Relaxed structures from a DFT study of the aqueous equilibrium [Cu(C6H6O7)(H2O)3] ⇌ [Cu(C6H5O7)(H2O)3]⁻ + H⁺; ligand, in any protonation state: citrate

They can include metastable forms and fragments. Learned potentials proposed many of the starting structures.

A dissolved species (6 C, 1 Cu, 11 H and 10 O atoms, charge -1, doublet), relaxed in B3LYP-D4 in a continuum of water:
28
pbc="F F F"
Cu 0.753 0.643 1.256
O -0.196 0.75 -0.823
C -0.514 -0.629 -1.04
C 0.762 -1.352 -1.488
C 2.002 -1.331 -0.59
O 2.06 -0.594 0.459
O 2.962 -2.044 -0.94
C -1.59 -0.726 -2.132
C -2.873 0.052 -1.805
O -3.955 -0.347 -2.299
O -2.753 1.086 -1.069
C -1.032 -1.275 0.282
O -0.643 -0.742 1.383
O -1.765 -2.274 0.229
H 0.527 -2.407 -1.694
H 1.078 -0.913 -2.449
H -1.833 -1.773 -2.346
H -1.173 -0.291 -3.056
O 2.153 2.143 1.119
O -0.532 1.99 2.128
O 1.591 0.136 3.418
H -1.091 1.191 -0.799
H 1.817 2.966 0.727
H 2.885 1.863 0.543
H -0.374 2.916 1.878
H -1.447 1.805 1.858
H 0.895 -0.307 3.928
H 2.283 -0.537 3.321

A dissolved species (6 C, 1 Cu, 13 H and 11 O atoms, charge -1, doublet), relaxed in B3LYP-D4 in a continuum of water:
31
pbc="F F F"
Cu 0.639 -0.208 1.31
O -0.889 -0.116 -0.07
C -0.412 0.141 -1.413
C -1.105 1.407 -1.978
C -1.199 2.58 -1.002
O -1.647 2.282 0.166
O -0.883 3.728 -1.363
C -0.77 -1.057 -2.303
C -0.269 -2.41 -1.793
O -1.092 -3.355 -1.714
O 0.961 -2.495 -1.483
C 1.122 0.374 -1.362
O 1.692 0.328 -0.207
O 1.733 0.629 -2.405
H -2.142 1.135 -2.234
H -0.599 1.708 -2.902
H -1.862 -1.088 -2.413
H -0.337 -0.884 -3.301
O 1.024 -2.487 1.179
O 0.297 2.046 2.042
O 2.331 -0.164 2.549
O -0.549 -0.719 2.864
H -1.377 0.735 0.202
H 1.093 -2.618 0.197
H 1.91 -2.666 1.527
H -0.048 2.102 2.946
H -0.448 2.327 1.462
H 2.929 0.561 2.303
H 2.104 0 3.479
H -0.856 -1.638 2.78
H -1.353 -0.178 2.934

A dissolved species (6 C, 1 Cu, 15 H and 12 O atoms, charge -1, doublet), relaxed in B3LYP-D4 in a continuum of water:
34
pbc="F F F"
Cu -0.311 -1.422 -1.324
O 0.382 2.795 2.732
C 0.315 1.746 1.758
C -1.167 1.702 1.274
C -1.548 0.518 0.409
O -0.75 0.296 -0.564
O -2.571 -0.164 0.642
C 1.418 2.041 0.699
C 1.064 2.22 -0.782
O 1.67 1.47 -1.626
O 0.284 3.143 -1.11
C 0.591 0.4 2.51
O 0.996 -0.602 1.851
O 0.342 0.401 3.737
H -1.809 1.714 2.165
H -1.364 2.618 0.697
H 1.866 3.001 0.998
H 2.208 1.286 0.783
O -0.461 -2.666 0.805
O 0.126 -0.119 -3.27
O -2.316 -1.801 -1.512
O 0.207 -3.118 -2.292
O 1.621 -1.036 -0.742
H 0.165 2.365 3.582
H -0.012 -1.995 1.369
H -1.393 -2.614 1.062
H 0.725 -0.546 -3.9
H 0.671 0.582 -2.836
H -2.646 -1.307 -0.711
H -2.548 -2.734 -1.373
H 1.163 -3.284 -2.239
H -0.212 -3.913 -1.922
H 1.502 -0.862 0.231
H 1.793 -0.116 -1.101

A dissolved species (6 C, 1 Cu, 11 H and 10 O atoms, charge -1, doublet), relaxed in B3LYP-D4 in a continuum of water:
28
pbc="F F F"
Cu 1.943 0.468 0.591
O 0.119 -0.348 0.857
C -0.768 -0.118 -0.249
C -1.592 1.16 0.036
C -2.25 1.167 1.425
O -3.364 1.711 1.561
O -1.576 0.64 2.375
C -1.644 -1.386 -0.385
C -2.891 -1.316 -1.252
O -2.775 -0.823 -2.471
O -3.97 -1.74 -0.857
C 0.116 0.134 -1.49
O 1.321 0.474 -1.285
O -0.388 0.031 -2.63
H -2.348 1.316 -0.743
H -0.911 2.027 0.01
H -1.02 -2.208 -0.773
H -1.974 -1.672 0.622
O 2.412 0.665 2.405
O 3.072 -1.547 0.167
O 3.528 1.688 0.041
H 1.713 0.29 2.961
H 3.581 -1.508 -0.659
H 4.266 1.639 0.671
H 3.735 -1.719 0.854
H 3.909 1.462 -0.824
H -0.418 -0.01 1.674
H -1.826 -0.477 -2.633

A dissolved species (6 C, 1 Cu, 13 H and 11 O atoms, charge -1, doublet), relaxed in B3LYP-D4 in a continuum of water:
31
pbc="F F F"
Cu -2.302 -1.094 -0.337
O 1.99 -0.663 -0.606
C 1.77 0.566 0.079
C 0.923 1.517 -0.813
C -0.34 0.829 -1.298
O -1.189 0.535 -0.392
O -0.477 0.557 -2.514
C 1.119 0.158 1.42
C 0.43 1.254 2.226
O 1.063 2.348 2.402
O -0.703 1.032 2.714
C 3.136 1.263 0.284
O 3.195 2.218 1.17
O 4.098 0.94 -0.403
H 0.652 2.419 -0.246
H 1.529 1.819 -1.678
H 1.905 -0.27 2.064
H 0.402 -0.64 1.217
O -2.551 -1.036 -2.393
O -0.321 -2.397 -0.682
O -3.582 -2.468 -0.11
O -2.143 -0.978 1.713
H -3.871 -2.771 -0.983
H -1.625 -0.205 2.089
H 0.496 -1.86 -0.756
H -3.388 -0.614 -2.644
H 2.713 -0.535 -1.245
H -2.998 -0.996 2.169
H -0.389 -2.864 -1.528
H -1.822 -0.391 -2.642
H 2.28 2.328 1.726

A dissolved species (6 C, 1 Cu, 11 H and 10 O atoms, charge -1, doublet), relaxed in B3LYP-D4 in a continuum of water:
28
pbc="F F F"
Cu -2.617 -0.452 0.092
O 2.908 1.964 0.173
C 1.828 1.033 0.119
C 0.985 1.385 -1.141
C -0.301 0.601 -1.333
O -1.201 0.792 -0.443
O -0.426 -0.173 -2.31
C 2.514 -0.346 0.015
C 1.683 -1.586 -0.28
O 1.998 -2.378 -1.16
O 0.635 -1.816 0.485
C 0.985 1.234 1.415
O 0.436 0.212 1.951
O 0.9 2.394 1.849
H 0.712 2.448 -1.053
H 1.631 1.259 -2.02
H 3.039 -0.539 0.966
H 3.272 -0.274 -0.774
O -2.79 -1.106 -1.81
O -4.003 -1.523 0.765
O -2.236 0.219 1.974
H -4.427 -2.004 0.039
H -2.574 -0.387 2.653
H -1.884 -0.871 -2.187
H 2.562 2.751 0.632
H -1.248 0.266 2.1
H -2.891 -2.07 -1.872
H 0.512 -1.037 1.153

A dissolved species (6 C, 1 Cu, 9 H and 9 O atoms, charge -1, doublet), relaxed in B3LYP-D4 in a continuum of water:
25
pbc="F F F"
Cu 0.241 1.341 -0.447
O 0.81 -0.465 -0.529
C -0.003 -1.228 0.316
C -1.333 -1.577 -0.376
C -2.162 -0.392 -0.888
O -1.635 0.77 -1.015
O -3.348 -0.625 -1.202
C -0.27 -0.53 1.693
C 0.877 0.377 2.136
O 1.081 1.431 1.426
O 1.55 0.095 3.147
C 0.776 -2.538 0.589
O 0.348 -3.486 1.223
O 1.985 -2.53 0.052
H -1.973 -2.178 0.286
H -1.117 -2.199 -1.262
H -0.483 -1.286 2.458
H -1.166 0.102 1.596
O 1.643 1.957 -2.025
O -0.419 3.262 -0.303
H -0.897 3.571 -1.091
H 1.887 1.213 -2.599
H 0.286 3.915 -0.156
H 1.294 2.635 -2.626
H 2.028 -1.635 -0.4

A dissolved species (6 C, 1 Cu, 7 H and 8 O atoms, charge -1, doublet), relaxed in B3LYP-D4 in a continuum of water:
22
pbc="F F F"
Cu -0.508 -0.916 1.441
O 1.635 1.501 -1.495
C 0.717 0.87 -0.612
C -0.681 1.499 -0.864
C -1.945 1.137 -0.069
O -1.983 0.181 0.796
O -2.959 1.808 -0.33
C 0.719 -0.65 -0.967
C 1.61 -1.564 -0.12
O 1.11 -1.97 1.005
O 2.735 -1.9 -0.515
C 1.156 1.232 0.834
O 0.594 0.616 1.807
O 1.987 2.136 0.982
H -0.571 2.591 -0.778
H -0.929 1.301 -1.92
H 1.038 -0.708 -2.014
H -0.305 -1.052 -0.94
O -1.674 -2.493 1.8
H 2.096 2.177 -0.959
H -1.292 -3.347 1.533
H -2.551 -2.448 1.383

A dissolved species (6 C, 1 Cu, 9 H and 9 O atoms, charge -1, doublet), relaxed in B3LYP-D4 in a continuum of water:
25
pbc="F F F"
Cu 1.374 -1.057 0.328
O 0.12 0.417 0.78
C -0.943 0.416 -0.194
C -1.914 -0.709 0.173
C -1.359 -2.128 0.305
O -0.091 -2.331 0.43
O -2.17 -3.068 0.333
C -1.633 1.788 -0.123
C -0.665 2.97 -0.263
O -1.069 4.029 -0.785
O 0.514 2.802 0.211
C -0.35 0.164 -1.623
O 0.813 -0.34 -1.676
O -1.066 0.445 -2.605
H -2.361 -0.47 1.152
H -2.739 -0.736 -0.552
H -2.422 1.855 -0.881
H -2.113 1.882 0.866
O 2.631 -2.634 0.168
O 3.007 0.133 0.5
H 0.515 1.367 0.686
H 3.482 -2.553 0.631
H 2.234 -3.466 0.477
H 3.389 0.165 1.394
H 2.817 1.058 0.268

A dissolved species (6 C, 1 Cu, 13 H and 11 O atoms, charge -1, doublet), relaxed in B3LYP-D4 in a continuum of water:
31
pbc="F F F"
Cu -1.713 -0.634 -0.403
O 0.8 0.45 1.855
C 1.82 0.752 0.901
C 2.297 -0.536 0.181
C 1.218 -1.205 -0.659
O 0.331 -1.885 -0.071
O 1.221 -0.999 -1.912
C 1.37 1.875 -0.061
C 0.133 1.656 -0.933
O -0.902 1.144 -0.358
O 0.14 2.053 -2.109
C 3.041 1.299 1.723
O 4.066 1.654 1.1
O 2.873 1.327 2.974
H 3.147 -0.273 -0.46
H 2.638 -1.241 0.954
H 1.145 2.765 0.553
H 2.211 2.137 -0.714
O -2.552 -2.489 -0.236
O -3.858 0.145 -0.764
O -1.345 -0.91 -2.38
O -1.709 -0.461 1.625
H -1.516 -0.093 -2.876
H -1.822 -3.133 -0.257
H -4.43 0.003 0.007
H -1.756 -1.324 2.067
H 1.226 0.66 2.719
H -0.784 -0.12 1.784
H -3.842 1.108 -0.881
H -3.113 -2.715 -0.997
H -0.336 -1.011 -2.374

A dissolved species (6 C, 1 Cu, 9 H and 9 O atoms, charge -1, doublet), relaxed in B3LYP-D4 in a continuum of water:
25
pbc="F F F"
Cu -0.884 -1.46 0.109
O 0.383 -0.298 -0.719
C 0.619 0.798 0.145
C 1.555 0.377 1.291
C 1.108 -0.79 2.172
O 0.202 -1.605 1.759
O 1.675 -0.943 3.271
C 1.294 1.913 -0.685
C 0.538 2.276 -1.951
O 0.547 3.403 -2.433
O -0.111 1.286 -2.536
C -0.732 1.322 0.753
O -1.725 0.535 0.689
O -0.742 2.457 1.279
H 1.773 1.233 1.946
H 2.515 0.067 0.845
H 2.283 1.546 -1.011
H 1.454 2.818 -0.089
O -2.192 -2.759 0.959
O -1.852 -1.804 -1.678
H -1.987 -2.738 -1.909
H -2.518 -3.478 0.392
H -1.815 -3.19 1.744
H -0.005 0.449 -1.91
H -1.382 -1.413 -2.434

A dissolved species (6 C, 1 Cu, 11 H and 10 O atoms, charge -1, doublet), relaxed in B3LYP-D4 in a continuum of water:
28
pbc="F F F"
Cu 0.271 1.256 0.944
O -1.075 -0.076 -0.339
C -0.165 -1.129 -0.673
C -0.08 -2.088 0.521
C 0.372 -1.565 1.887
O 0.504 -0.308 2.115
O 0.578 -2.414 2.775
C -0.693 -1.87 -1.911
C -0.899 -0.963 -3.132
O -1.191 0.257 -2.905
O -0.802 -1.469 -4.275
C 1.252 -0.542 -0.961
O 1.549 0.57 -0.394
O 2.037 -1.168 -1.689
H -1.084 -2.517 0.679
H 0.578 -2.931 0.262
H -0.033 -2.705 -2.174
H -1.677 -2.298 -1.654
O 1.937 2.416 2.165
O 0.019 2.948 -0.193
O -1.12 2.009 2.263
H -2.003 2.1 1.867
H 2.567 2.838 1.561
H 0.019 2.731 -1.141
H -1.279 0.341 -1.223
H -1.237 1.388 3.002
H -0.817 3.418 -0.036
H 2.47 1.772 2.659

A dissolved species (6 C, 1 Cu, 13 H and 11 O atoms, charge -1, doublet), relaxed in B3LYP-D4 in a continuum of water:
31
pbc="F F F"
Cu 1.268 -0.569 0.652
O -0.594 0.16 0.587
C -1.408 0.097 -0.599
C -0.539 0.21 -1.87
C 0.432 -0.939 -2.106
O 1.211 -1.293 -1.14
O 0.478 -1.495 -3.215
C -2.389 1.289 -0.532
C -1.703 2.645 -0.309
O -0.703 2.653 0.498
O -2.154 3.659 -0.875
C -2.207 -1.238 -0.613
O -3.004 -1.39 -1.569
O -2.01 -2.071 0.315
H 0.056 1.134 -1.805
H -1.194 0.296 -2.743
H -2.996 1.326 -1.443
H -3.072 1.136 0.321
O 3.218 -1.198 0.776
O 1.971 1.673 -0.018
O 1.395 0.141 2.568
O 0.288 -2.473 1.62
H -0.517 1.164 0.77
H 3.424 -1.685 1.592
H 3.439 -1.802 0.047
H 2.611 2.077 0.587
H 1.161 2.212 0.078
H 2.276 0.474 2.809
H 1.197 -0.561 3.211
H -0.585 -2.341 1.156
H 0.651 -3.291 1.25

A dissolved species (6 C, 1 Cu, 15 H and 12 O atoms, charge -1, doublet), relaxed in B3LYP-D4 in a continuum of water:
34
pbc="F F F"
Cu 0.424 -1.445 1.24
O -1.733 3.187 -1.897
C -1.113 1.993 -1.421
C -2.233 1.122 -0.769
C -1.774 -0.227 -0.24
O -1.024 -0.195 0.798
O -2.134 -1.286 -0.807
C -0.027 2.371 -0.379
C 1.435 2.24 -0.804
O 1.805 2.77 -1.878
O 2.225 1.624 -0.009
C -0.578 1.222 -2.668
O -0.885 1.705 -3.787
O 0.063 0.156 -2.484
H -2.644 1.703 0.071
H -3.027 0.966 -1.512
H -0.187 3.433 -0.14
H -0.18 1.807 0.543
O 1.983 -2.678 1.768
O -0.45 -1.889 3.399
O 1.607 -1.175 -0.778
O 1.438 0.155 1.984
O -0.639 -2.992 0.471
H -1.743 3.077 -2.871
H 2.495 -2.931 0.981
H 1.683 -3.515 2.161
H -0.811 -2.788 3.452
H 0.222 -1.857 4.098
H 2.245 -0.478 -0.549
H 0.976 -0.691 -1.373
H 1.717 0.777 1.224
H 2.264 -0.124 2.41
H -0.101 -3.539 -0.124
H -1.298 -2.498 -0.113
